Relaxed structures from a DFT study of the Σ5 (210)[001] symmetric tilt grain boundary in bcc Ta

They can include metastable forms and reference structures, such as a clean host or a free molecule. Learned potentials proposed many of the starting structures, and made any amorphous part.

One form of the boundary (Ta132), relaxed in r2SCAN:
132
Lattice="13.2193 0 0 0 7.3898 0 0 0 24.8724" pbc="T T T"
Ta 10.34 6.247 0.643
Ta 3.78 6.296 0.575
Ta 7.078 6.317 0.558
Ta 0.471 6.248 0.697
Ta 2.106 1.146 1.338
Ta 5.421 1.164 1.286
Ta 8.706 1.124 1.409
Ta 12.051 1.039 1.471
Ta 0.435 3.305 2.045
Ta 3.804 3.389 2.088
Ta 6.987 3.347 2.239
Ta 10.336 3.283 2.159
Ta 2.112 5.541 2.715
Ta 8.688 5.545 2.809
Ta 11.973 5.546 2.804
Ta 5.426 5.613 2.823
Ta 3.857 0.478 3.402
Ta 7.074 0.466 3.497
Ta 10.313 0.351 3.631
Ta 0.596 0.259 3.847
Ta 2.139 2.722 4.226
Ta 11.983 2.453 4.317
Ta 8.663 2.59 4.585
Ta 0.397 4.677 4.818
Ta 5.117 2.711 4.901
Ta 10.385 4.711 4.924
Ta 7.115 4.916 5.005
Ta 3.601 5.267 5.031
Ta 5.681 7.297 5.747
Ta 2.975 0.843 5.916
Ta 8.661 7.222 5.874
Ta 11.626 6.89 6.001
Ta 0.238 1.737 6.477
Ta 1.17 6.311 6.699
Ta 10.537 2.088 6.958
Ta 2.481 3.547 7.22
Ta 5.707 4.309 7.198
Ta 12.473 4.312 7.233
Ta 9.088 4.636 7.212
Ta 7.646 2.093 7.491
Ta 3.799 6.311 7.732
Ta 4.727 1.739 7.957
Ta 6.559 6.896 8.419
Ta 1.994 0.843 8.522
Ta 9.518 7.212 8.537
Ta 12.508 7.29 8.673
Ta 11.055 4.907 9.414
Ta 1.378 5.274 9.403
Ta 13.066 2.711 9.514
Ta 7.784 4.717 9.5
Ta 4.555 4.686 9.63
Ta 9.5 2.585 9.86
Ta 6.186 2.469 10.131
Ta 2.826 2.721 10.214
Ta 4.356 0.262 10.597
Ta 7.846 0.36 10.783
Ta 11.095 0.449 10.91
Ta 1.093 0.474 11.037
Ta 9.478 5.527 11.574
Ta 12.743 5.6 11.595
Ta 6.192 5.537 11.66
Ta 2.859 5.561 11.753
Ta 11.155 3.316 12.177
Ta 7.839 3.284 12.3
Ta 1.16 3.392 12.323
Ta 4.548 3.322 12.4
Ta 6.141 1.073 12.994
Ta 9.439 1.094 13.012
Ta 2.879 1.143 13.079
Ta 12.748 1.142 13.134
Ta 7.798 6.226 13.722
Ta 11.113 6.244 13.774
Ta 4.514 6.266 13.845
Ta 1.169 6.35 13.907
Ta 9.415 4 14.524
Ta 12.784 4.085 14.481
Ta 2.883 4.107 14.595
Ta 6.232 4.043 14.675
Ta 1.246 1.843 15.24
Ta 4.531 1.845 15.245
Ta 11.107 1.849 15.151
Ta 7.793 1.777 15.259
Ta 9.363 6.912 15.838
Ta 6.145 6.923 15.934
Ta 2.906 7.039 16.068
Ta 12.623 7.13 16.283
Ta 11.081 4.668 16.662
Ta 1.236 4.936 16.753
Ta 4.556 4.8 17.021
Ta 12.823 2.713 17.254
Ta 8.102 4.679 17.337
Ta 6.104 2.474 17.441
Ta 2.835 2.678 17.36
Ta 9.618 2.123 17.467
Ta 7.538 0.093 18.183
Ta 4.559 0.168 18.31
Ta 1.593 0.5 18.438
Ta 10.244 6.547 18.352
Ta 12.981 5.652 18.914
Ta 12.049 1.079 19.135
Ta 2.683 5.302 19.394
Ta 4.132 2.754 19.649
Ta 7.512 3.081 19.634
Ta 0.747 3.078 19.669
Ta 10.738 3.842 19.656
Ta 5.573 5.297 19.927
Ta 9.421 1.079 20.168
Ta 8.493 5.651 20.393
Ta 6.66 0.494 20.855
Ta 3.701 0.178 20.973
Ta 11.225 6.547 20.959
Ta 0.711 0.099 21.109
Ta 11.841 2.115 21.839
Ta 2.164 2.483 21.85
Ta 5.435 2.673 21.936
Ta 0.153 4.679 21.951
Ta 8.664 2.704 22.067
Ta 3.719 4.805 22.297
Ta 7.033 4.921 22.568
Ta 10.393 4.669 22.65
Ta 8.863 7.128 23.033
Ta 5.373 7.03 23.219
Ta 2.124 6.941 23.346
Ta 12.127 6.916 23.473
Ta 0.476 1.789 24.032
Ta 3.742 1.863 24.01
Ta 7.027 1.853 24.097
Ta 10.36 1.829 24.19
Ta 2.064 4.074 24.613
Ta 5.381 4.106 24.736
Ta 12.06 3.998 24.759
Ta 8.672 4.068 24.836

One form of the boundary (Ta112), relaxed in r2SCAN:
112
Lattice="9.9145 0 0 0 7.3898 0 0 0 28.1144" pbc="T T T"
Ta 2.074 4.772 0.132
Ta 8.81 4.662 0.229
Ta 0.419 6.957 0.819
Ta 3.711 6.999 0.869
Ta 7.045 7.002 0.941
Ta 2.016 1.876 1.44
Ta 8.759 1.802 1.556
Ta 5.361 1.857 1.553
Ta 3.762 4.088 2.201
Ta 7.053 4.034 2.288
Ta 0.46 4.043 2.424
Ta 2.103 6.295 3.035
Ta 5.393 6.267 3.049
Ta 8.694 6.248 3.083
Ta 3.737 1.142 3.73
Ta 0.436 1.123 3.763
Ta 7.06 1.095 3.777
Ta 5.417 3.347 4.389
Ta 2.096 3.355 4.524
Ta 8.719 3.302 4.612
Ta 0.404 5.533 5.259
Ta 3.802 5.587 5.256
Ta 6.973 5.514 5.373
Ta 2.087 0.388 5.871
Ta 8.668 0.391 5.944
Ta 5.376 0.433 5.993
Ta 3.853 2.728 6.583
Ta 7.031 2.618 6.681
Ta 0.596 2.536 6.985
Ta 2.146 4.996 7.417
Ta 8.644 4.712 7.561
Ta 0.375 6.925 8.005
Ta 7.053 6.995 8.082
Ta 3.578 0.168 8.235
Ta 5.078 4.944 8.19
Ta 5.618 2.141 8.983
Ta 8.46 1.804 9.058
Ta 2.969 3.117 9.121
Ta 0.27 4.051 9.695
Ta 1.19 1.192 9.882
Ta 7.436 4.339 10.435
Ta 2.479 5.846 10.435
Ta 5.759 6.702 10.414
Ta 9.113 6.702 10.455
Ta 3.767 1.192 10.988
Ta 4.687 4.051 11.175
Ta 1.988 3.117 11.748
Ta 6.412 1.804 11.812
Ta 9.254 2.141 11.886
Ta 1.379 0.168 12.635
Ta 9.794 4.944 12.679
Ta 7.818 6.995 12.787
Ta 4.582 6.925 12.865
Ta 6.228 4.712 13.309
Ta 2.811 4.996 13.453
Ta 4.361 2.536 13.884
Ta 7.841 2.618 14.189
Ta 1.104 2.728 14.287
Ta 6.203 0.391 14.926
Ta 9.495 0.433 14.876
Ta 2.87 0.388 14.999
Ta 7.899 5.514 15.497
Ta 4.553 5.533 15.61
Ta 1.156 5.587 15.613
Ta 6.153 3.302 16.258
Ta 2.861 3.355 16.345
Ta 9.455 3.347 16.481
Ta 1.22 1.142 17.14
Ta 4.521 1.123 17.107
Ta 7.812 1.095 17.093
Ta 6.178 6.248 17.787
Ta 2.854 6.295 17.834
Ta 9.478 6.267 17.82
Ta 4.498 4.043 18.446
Ta 7.819 4.034 18.582
Ta 1.196 4.088 18.669
Ta 6.113 1.802 19.314
Ta 9.51 1.857 19.317
Ta 2.942 1.876 19.43
Ta 7.827 7.002 19.928
Ta 1.246 6.999 20.001
Ta 4.538 6.957 20.051
Ta 6.062 4.662 20.64
Ta 2.884 4.772 20.738
Ta 9.318 4.854 21.043
Ta 7.768 2.394 21.474
Ta 1.27 2.678 21.618
Ta 2.861 0.395 22.14
Ta 9.54 0.465 22.062
Ta 4.837 2.445 22.248
Ta 6.336 7.221 22.292
Ta 4.296 5.249 23.04
Ta 1.454 5.586 23.115
Ta 6.945 4.272 23.178
Ta 9.644 3.339 23.752
Ta 8.725 6.198 23.939
Ta 0.802 0.688 24.512
Ta 4.156 0.688 24.472
Ta 7.436 1.544 24.492
Ta 2.479 3.051 24.492
Ta 6.147 6.198 25.045
Ta 5.227 3.339 25.232
Ta 7.927 4.272 25.806
Ta 0.661 5.249 25.944
Ta 3.503 5.586 25.869
Ta 0.121 2.445 26.737
Ta 8.535 7.221 26.692
Ta 2.096 0.395 26.845
Ta 5.332 0.465 26.922
Ta 3.687 2.678 27.366
Ta 7.104 2.394 27.51
Ta 5.553 4.854 27.941

One form of the boundary (Ta130), relaxed in r2SCAN:
130
Lattice="13.2193 0 0 0 7.3898 0 0 0 24.4143" pbc="T T T"
Ta 5.801 4.471 0.032
Ta 0.834 6.643 0.749
Ta 4.161 6.643 0.806
Ta 7.432 6.643 0.814
Ta 10.74 6.639 0.758
Ta 12.403 1.485 1.318
Ta 2.478 1.498 1.353
Ta 5.795 1.521 1.412
Ta 9.104 1.5 1.368
Ta 0.821 3.793 1.957
Ta 10.771 3.783 2.018
Ta 4.091 3.792 2.141
Ta 7.496 3.774 2.226
Ta 2.519 5.942 3.206
Ta 5.803 5.907 3.197
Ta 9.079 5.922 3.185
Ta 12.359 5.922 3.229
Ta 0.809 0.777 3.473
Ta 10.756 0.815 3.47
Ta 4.115 0.867 3.505
Ta 7.475 0.868 3.518
Ta 12.554 3.273 4.206
Ta 2.037 3.317 4.312
Ta 9.914 3.326 4.582
Ta 4.573 3.317 4.853
Ta 7.275 3.273 4.958
Ta 12.354 0.868 5.646
Ta 5.8 0.777 5.691
Ta 9.073 0.815 5.694
Ta 2.494 0.867 5.659
Ta 7.47 5.922 5.935
Ta 0.807 5.907 5.967
Ta 4.091 5.942 5.958
Ta 10.75 5.922 5.979
Ta 12.333 3.774 6.938
Ta 2.519 3.792 7.023
Ta 9.058 3.783 7.146
Ta 5.789 3.793 7.207
Ta 0.815 1.521 7.752
Ta 4.132 1.498 7.811
Ta 7.426 1.485 7.846
Ta 10.725 1.5 7.796
Ta 2.448 6.643 8.358
Ta 5.775 6.643 8.415
Ta 9.089 6.639 8.406
Ta 12.397 6.643 8.35
Ta 0.808 4.471 9.132
Ta 10.748 4.474 9.199
Ta 4.103 4.481 9.254
Ta 7.436 4.476 9.313
Ta 2.467 2.204 9.936
Ta 12.385 2.203 9.917
Ta 5.779 2.2 10.01
Ta 9.076 2.199 9.992
Ta 0.816 -0.001 10.64
Ta 4.124 0.005 10.693
Ta 7.426 0.001 10.731
Ta 10.734 7.385 10.678
Ta 2.466 5.191 11.379
Ta 9.077 5.185 11.435
Ta 12.389 5.189 11.361
Ta 5.775 5.186 11.454
Ta 0.826 2.914 12.058
Ta 10.712 2.908 12.117
Ta 4.138 2.915 12.173
Ta 7.418 2.919 12.239
Ta 5.787 0.747 13.021
Ta 9.058 0.746 13.013
Ta 12.385 0.747 12.957
Ta 2.479 0.75 12.965
Ta 0.817 5.905 13.525
Ta 4.115 5.89 13.575
Ta 7.425 5.868 13.62
Ta 10.741 5.892 13.561
Ta 2.449 3.607 14.225
Ta 12.398 3.597 14.165
Ta 9.129 3.598 14.348
Ta 5.724 3.616 14.434
Ta 10.701 1.448 15.413
Ta 0.861 1.468 15.436
Ta 4.14 1.468 15.392
Ta 7.416 1.483 15.404
Ta 5.745 6.522 15.725
Ta 9.104 6.523 15.712
Ta 2.463 6.575 15.677
Ta 12.41 6.613 15.68
Ta 0.665 4.117 16.413
Ta 11.182 4.073 16.519
Ta 3.305 4.063 16.789
Ta 8.647 4.073 17.06
Ta 5.945 4.117 17.166
Ta 0.865 6.522 17.853
Ta 10.725 6.523 17.867
Ta 4.146 6.575 17.901
Ta 7.419 6.613 17.898
Ta 5.749 1.468 18.142
Ta 9.128 1.448 18.165
Ta 2.469 1.468 18.186
Ta 12.413 1.483 18.174
Ta 0.886 3.616 19.145
Ta 10.7 3.598 19.23
Ta 4.161 3.607 19.354
Ta 7.431 3.597 19.414
Ta 2.495 5.89 20.003
Ta 9.088 5.892 20.018
Ta 12.404 5.868 19.959
Ta 5.793 5.905 20.053
Ta 0.822 0.747 20.557
Ta 7.444 0.747 20.622
Ta 10.771 0.746 20.565
Ta 4.131 0.75 20.613
Ta 12.411 2.919 21.339
Ta 2.472 2.915 21.406
Ta 5.783 2.914 21.52
Ta 9.116 2.908 21.461
Ta 0.835 5.186 22.124
Ta 10.752 5.185 22.143
Ta 4.143 5.191 22.199
Ta 7.44 5.189 22.217
Ta 12.403 0.001 22.848
Ta 2.486 0.005 22.885
Ta 5.793 -0.001 22.938
Ta 9.095 7.385 22.9
Ta 0.831 2.2 23.568
Ta 4.142 2.204 23.643
Ta 10.753 2.199 23.586
Ta 7.444 2.203 23.661
Ta 2.507 4.481 24.324
Ta 12.393 4.476 24.266
Ta 9.081 4.474 24.38

One form of the boundary (Ta38), relaxed in r2SCAN:
{"group": "Pmma", "cell": {"a": 28.462, "b": 3.305, "c": 7.39}, "sites": [["Ta", "2a", 0, 0, 0], ["Ta", "2e", 0.25, 0, 0.0187], ["Ta", "2f", 0.25, 0.5, 0.7041], ["Ta", "4i", 0.0528, 0, 0.6016], ["Ta", "4i", 0.1029, 0, 0.1996], ["Ta", "4i", 0.1598, 0, 0.7981], ["Ta", "4i", 0.204, 0, 0.4125], ["Ta", "4j", 0.0251, 0.5, 0.2999], ["Ta", "4j", 0.0781, 0.5, 0.8979], ["Ta", "4j", 0.1301, 0.5, 0.5049], ["Ta", "4j", 0.178, 0.5, 0.1041]]}

One form of the boundary (Ta38), relaxed in r2SCAN:
{"group": "Pmma", "cell": {"a": 28.462, "b": 3.305, "c": 7.39}, "sites": [["Ta", "2d", 0, 0.5, 0.5], ["Ta", "2e", 0.25, 0, 0.7959], ["Ta", "2f", 0.25, 0.5, 0.4813], ["Ta", "4i", 0.0251, 0, 0.2001], ["Ta", "4i", 0.0781, 0, 0.6021], ["Ta", "4i", 0.1301, 0, 0.9951], ["Ta", "4i", 0.178, 0, 0.3959], ["Ta", "4j", 0.0528, 0.5, 0.8984], ["Ta", "4j", 0.1029, 0.5, 0.3004], ["Ta", "4j", 0.1598, 0.5, 0.7019], ["Ta", "4j", 0.204, 0.5, 0.0875]]}

One form of the boundary (Ta36), relaxed in r2SCAN:
{"group": "P222_1", "cell": {"a": 3.305, "b": 7.39, "c": 27.162}, "sites": [["Ta", "2a", 0.3048, 0, 0.5], ["Ta", "2c", 0, 0.2433, 0.25], ["Ta", "4e", 0.1878, 0.4957, 0.1327], ["Ta", "4e", 0.1918, 0.0955, 0.081], ["Ta", "4e", 0.1933, 0.2982, 0.9722], ["Ta", "4e", 0.2218, 0.105, 0.7989], ["Ta", "4e", 0.2825, 0.42, 0.7099], ["Ta", "4e", 0.302, 0.1982, 0.6123], ["Ta", "4e", 0.3103, 0.3994, 0.4462], ["Ta", "4e", 0.3322, 0.1882, 0.3385]]}

One form of the boundary (Ta34), relaxed in r2SCAN:
{"group": "Pmma", "cell": {"a": 25.508, "b": 3.305, "c": 7.39}, "sites": [["Ta", "2a", 0, 0, 0], ["Ta", "2e", 0.25, 0, 0.405], ["Ta", "2f", 0.25, 0.5, 0.7194], ["Ta", "4i", 0.058, 0, 0.599], ["Ta", "4i", 0.1161, 0, 0.2063], ["Ta", "4i", 0.1697, 0, 0.8052], ["Ta", "4j", 0.0297, 0.5, 0.3029], ["Ta", "4j", 0.0861, 0.5, 0.901], ["Ta", "4j", 0.1493, 0.5, 0.4991], ["Ta", "4j", 0.1987, 0.5, 0.1135]]}

The boundary's supercell (Ta224), relaxed in r2SCAN:
224
Lattice="9.9145 7.3898 0 -9.9145 7.3898 0 0 0 28.1144" pbc="T T T"
Ta 2.074 4.764 0.131
Ta 2.074 12.155 0.131
Ta -1.108 4.659 0.23
Ta -1.105 12.047 0.231
Ta 0.42 6.947 0.823
Ta 0.42 14.338 0.823
Ta -6.203 6.992 0.869
Ta -2.872 6.996 0.939
Ta 3.71 6.992 0.868
Ta 7.042 6.994 0.937
Ta 2.02 1.865 1.446
Ta 2.019 9.255 1.445
Ta -1.159 1.795 1.552
Ta -4.551 9.241 1.554
Ta -1.156 9.186 1.552
Ta 5.363 9.24 1.553
Ta 3.762 4.085 2.205
Ta 3.761 11.474 2.203
Ta -2.862 4.032 2.289
Ta -2.861 11.422 2.289
Ta 0.456 4.038 2.419
Ta 0.456 11.429 2.42
Ta -7.811 6.294 3.041
Ta -4.522 6.263 3.046
Ta 2.103 6.293 3.041
Ta 5.393 6.263 3.046
Ta -1.218 6.246 3.078
Ta -1.219 13.636 3.078
Ta -6.175 8.533 3.733
Ta 3.738 8.533 3.733
Ta 0.435 1.127 3.764
Ta -2.853 8.486 3.771
Ta 0.436 8.516 3.765
Ta 7.06 8.486 3.771
Ta -4.501 10.741 4.393
Ta 5.413 10.74 4.391
Ta 2.096 3.357 4.522
Ta 2.096 10.747 4.522
Ta -1.196 3.305 4.607
Ta -1.196 10.695 4.608
Ta 0.406 5.539 5.258
Ta -6.114 5.593 5.26
Ta 3.8 5.594 5.26
Ta 0.405 12.928 5.258
Ta -2.938 5.524 5.365
Ta 6.976 5.525 5.367
Ta -7.829 7.783 5.872
Ta -1.247 7.786 5.943
Ta 2.085 7.785 5.874
Ta 8.668 7.787 5.943
Ta -4.538 7.831 5.989
Ta 5.378 7.832 5.988
Ta -6.064 10.121 6.581
Ta 3.851 10.122 6.58
Ta -2.884 2.626 6.68
Ta -2.883 10.015 6.679
Ta 0.585 2.542 6.976
Ta 0.58 9.934 6.974
Ta 2.144 4.996 7.416
Ta 2.143 12.386 7.416
Ta -1.271 4.718 7.552
Ta -1.271 12.109 7.553
Ta 0.371 6.924 8.004
Ta 0.372 14.316 8.005
Ta -2.863 7.001 8.078
Ta 7.052 7.004 8.078
Ta -4.838 4.946 8.189
Ta 5.078 4.946 8.188
Ta -6.334 7.557 8.235
Ta 3.581 7.554 8.236
Ta -4.296 9.532 8.982
Ta 5.617 9.532 8.982
Ta -1.453 1.809 9.055
Ta 2.971 3.118 9.122
Ta -1.454 9.198 9.055
Ta 2.969 10.507 9.12
Ta 0.269 4.053 9.693
Ta 0.267 11.445 9.694
Ta 1.191 1.194 9.879
Ta 1.19 8.584 9.879
Ta -2.48 4.338 10.432
Ta -7.436 5.848 10.433
Ta 2.479 5.848 10.435
Ta -4.158 6.702 10.411
Ta 5.757 6.702 10.411
Ta -2.476 11.729 10.44
Ta -0.799 6.701 10.457
Ta -0.801 14.094 10.458
Ta -6.148 8.584 10.991
Ta 3.767 8.585 10.988
Ta -5.225 4.053 11.174
Ta 4.69 4.054 11.176
Ta 1.988 3.117 11.749
Ta 1.986 10.508 11.747
Ta -3.504 9.198 11.814
Ta 6.412 9.198 11.813
Ta -0.661 2.143 11.887
Ta -0.661 9.531 11.887
Ta -8.539 7.553 12.633
Ta 1.378 7.557 12.633
Ta -0.12 4.947 12.679
Ta -0.123 12.334 12.683
Ta -2.094 7.003 12.79
Ta 7.82 7.001 12.792
Ta -5.329 6.924 12.864
Ta 4.585 6.926 12.863
Ta -3.686 4.718 13.315
Ta 6.227 4.719 13.318
Ta 2.814 4.996 13.453
Ta 2.814 12.386 13.453
Ta -5.538 9.934 13.896
Ta 4.374 9.933 13.893
Ta -2.074 2.625 14.188
Ta -2.074 10.016 14.188
Ta 1.105 2.732 14.288
Ta 1.108 10.12 14.288
Ta -0.42 0.441 14.88
Ta -3.71 7.788 14.926
Ta -0.42 7.832 14.88
Ta 6.203 7.787 14.926
Ta -7.042 7.785 14.994
Ta 2.872 7.783 14.996
Ta -2.019 5.524 15.502
Ta -2.02 12.914 15.503
Ta -5.363 5.539 15.61
Ta 4.551 5.539 15.611
Ta 1.156 5.594 15.61
Ta 1.159 12.984 15.609
Ta -3.761 3.305 16.261
Ta 2.861 3.358 16.347
Ta -3.762 10.695 16.262
Ta 2.862 10.748 16.346
Ta -0.456 3.351 16.477
Ta -0.456 10.741 16.476
Ta 1.219 1.143 17.135
Ta -5.393 8.516 17.104
Ta -2.103 8.486 17.098
Ta 1.218 8.534 17.135
Ta 4.522 8.517 17.104
Ta 7.811 8.486 17.098
Ta -3.738 6.246 17.79
Ta 6.175 6.246 17.79
Ta -7.06 6.294 17.828
Ta -0.436 6.263 17.822
Ta 2.853 6.294 17.828
Ta -0.435 13.653 17.821
Ta -5.413 4.039 18.448
Ta 4.501 4.039 18.45
Ta -2.096 4.032 18.58
Ta -2.096 11.422 18.579
Ta 1.196 4.084 18.665
Ta 1.196 11.474 18.665
Ta -0.405 1.851 19.316
Ta -3.8 9.185 19.317
Ta -0.406 9.241 19.316
Ta 6.114 9.186 19.317
Ta -6.976 9.255 19.424
Ta 2.938 9.256 19.422
Ta -2.085 6.995 19.932
Ta 7.829 6.997 19.929
Ta -5.378 6.948 20.045
Ta 4.538 6.949 20.046
Ta -8.668 6.992 20
Ta 1.247 6.993 20
Ta -3.851 4.658 20.638
Ta 6.064 4.658 20.638
Ta 2.883 4.765 20.737
Ta 2.884 12.154 20.738
Ta -0.58 4.846 21.031
Ta -0.585 12.238 21.033
Ta -2.143 2.393 21.473
Ta -2.144 9.783 21.473
Ta 1.271 2.671 21.61
Ta 1.271 10.062 21.61
Ta -0.372 0.464 22.062
Ta -7.052 7.776 22.135
Ta 2.863 7.778 22.135
Ta -0.371 7.855 22.061
Ta -5.078 9.834 22.245
Ta 4.838 9.834 22.246
Ta -3.581 7.225 22.293
Ta 6.334 7.223 22.293
Ta -5.617 5.248 23.039
Ta 4.296 5.248 23.039
Ta 1.454 5.581 23.112
Ta 1.453 12.97 23.113
Ta -2.969 4.272 23.177
Ta -2.971 11.661 23.179
Ta -0.267 3.335 23.751
Ta -0.269 10.726 23.75
Ta -1.19 6.196 23.936
Ta -1.191 13.585 23.936
Ta 0.801 0.685 24.515
Ta 2.476 3.051 24.497
Ta -5.757 8.078 24.468
Ta 0.799 8.079 24.515
Ta 4.158 8.077 24.468
Ta -2.479 8.932 24.492
Ta 7.436 8.932 24.49
Ta 2.48 10.441 24.489
Ta -3.767 6.195 25.046
Ta 6.148 6.195 25.048
Ta -4.69 10.725 25.234
Ta 5.225 10.726 25.232
Ta -1.986 4.271 25.804
Ta -1.988 11.662 25.806
Ta 0.661 5.249 25.944
Ta -6.412 5.581 25.87
Ta 3.504 5.581 25.871
Ta 0.661 12.637 25.944
Ta 0.123 2.445 26.74
Ta -1.378 7.223 26.69
Ta 8.539 7.226 26.69
Ta 0.12 9.833 26.736
Ta -7.82 7.778 26.849
Ta 2.094 7.777 26.847
Ta -4.585 7.854 26.92
Ta 5.329 7.856 26.921
Ta -6.227 10.06 27.375
Ta 3.686 10.061 27.372
Ta -2.814 2.394 27.51
Ta -2.814 9.783 27.51
Ta -4.374 4.847 27.95
Ta 5.538 4.846 27.953

The cleaved cell (Ta112), relaxed in r2SCAN:
112
Lattice="9.9145 0 0 0 7.3898 0 0 0 41.1144" pbc="T T F"
Ta 2.876 3.156 7.125
Ta 6.052 3.092 7.184
Ta 1.238 0.94 7.845
Ta 7.862 1.265 7.766
Ta 0.212 3.502 7.85
Ta 4.3 1.098 8.028
Ta 6.237 6.371 8.423
Ta 9.346 6.353 8.458
Ta 2.116 5.422 8.651
Ta 7.679 4.067 9.119
Ta 4.598 4.17 9.128
Ta 2.338 2.595 9.84
Ta 6.144 1.87 9.94
Ta 9.401 1.844 9.971
Ta 4.369 7.085 10.477
Ta 7.78 7.008 10.64
Ta 1.31 7.23 10.612
Ta 9.884 4.672 10.81
Ta 6.112 4.865 11.347
Ta 2.827 4.877 11.421
Ta 4.469 2.648 12.103
Ta 7.799 2.649 12.136
Ta 1.141 2.566 12.311
Ta 6.118 0.421 12.794
Ta 9.422 0.377 12.83
Ta 2.866 0.41 12.891
Ta 7.839 5.558 13.508
Ta 1.167 5.585 13.572
Ta 4.519 5.608 13.576
Ta 6.161 3.36 14.279
Ta 2.865 3.392 14.357
Ta 9.441 3.363 14.409
Ta 7.794 1.127 15.044
Ta 1.207 1.149 15.093
Ta 4.508 1.153 15.06
Ta 2.845 6.317 15.804
Ta 6.15 6.301 15.762
Ta 9.456 6.295 15.772
Ta 4.489 4.074 16.457
Ta 7.816 4.068 16.538
Ta 1.179 4.116 16.623
Ta 6.102 1.841 17.29
Ta 9.492 1.89 17.275
Ta 2.921 1.897 17.39
Ta 7.818 7.046 17.902
Ta 1.225 7.037 17.953
Ta 4.521 6.999 18.015
Ta 6.065 4.723 18.608
Ta 2.867 4.813 18.715
Ta 9.316 4.901 18.992
Ta 7.768 2.451 19.439
Ta 1.247 2.721 19.568
Ta 9.527 0.511 20.025
Ta 2.844 0.448 20.095
Ta 4.822 2.507 20.188
Ta 6.316 7.291 20.253
Ta 4.288 5.305 21.002
Ta 6.936 4.331 21.142
Ta 1.441 5.636 21.076
Ta 9.633 3.396 21.71
Ta 8.71 6.255 21.899
Ta 4.139 0.729 22.422
Ta 7.436 1.603 22.449
Ta 2.48 3.098 22.42
Ta 0.79 0.745 22.47
Ta 6.138 6.253 23.01
Ta 5.215 3.384 23.186
Ta 7.914 4.333 23.771
Ta 3.491 5.618 23.831
Ta 0.651 5.3 23.903
Ta 8.547 7.3 24.647
Ta 0.112 2.498 24.699
Ta 2.089 0.436 24.799
Ta 5.305 0.508 24.875
Ta 3.682 2.714 25.327
Ta 7.075 2.44 25.456
Ta 5.51 4.874 25.924
Ta 2.066 4.798 26.202
Ta 8.802 4.702 26.3
Ta 0.421 6.999 26.887
Ta 3.704 7.04 26.937
Ta 7.029 7.031 26.977
Ta 2.013 1.914 27.515
Ta 8.75 1.842 27.594
Ta 5.355 1.898 27.632
Ta 3.761 4.118 28.317
Ta 7.022 4.059 28.367
Ta 0.46 4.084 28.472
Ta 2.095 6.332 29.08
Ta 5.391 6.305 29.076
Ta 8.708 6.297 29.091
Ta 0.43 1.172 29.811
Ta 3.725 1.174 29.799
Ta 7.05 1.157 29.821
Ta 2.101 3.365 30.602
Ta 5.39 3.371 30.578
Ta 8.694 3.362 30.629
Ta 3.743 5.581 31.324
Ta 7.044 5.572 31.333
Ta 0.438 5.579 31.35
Ta 2.089 0.436 32.015
Ta 5.391 0.434 32.022
Ta 8.701 0.43 32.03
Ta 0.44 2.7 32.812
Ta 3.741 2.695 32.789
Ta 7.041 2.687 32.802
Ta 2.093 4.907 33.497
Ta 5.393 4.905 33.484
Ta 8.692 4.901 33.505
Ta 0.437 7.068 33.99
Ta 3.741 7.072 33.98
Ta 7.043 7.073 33.988
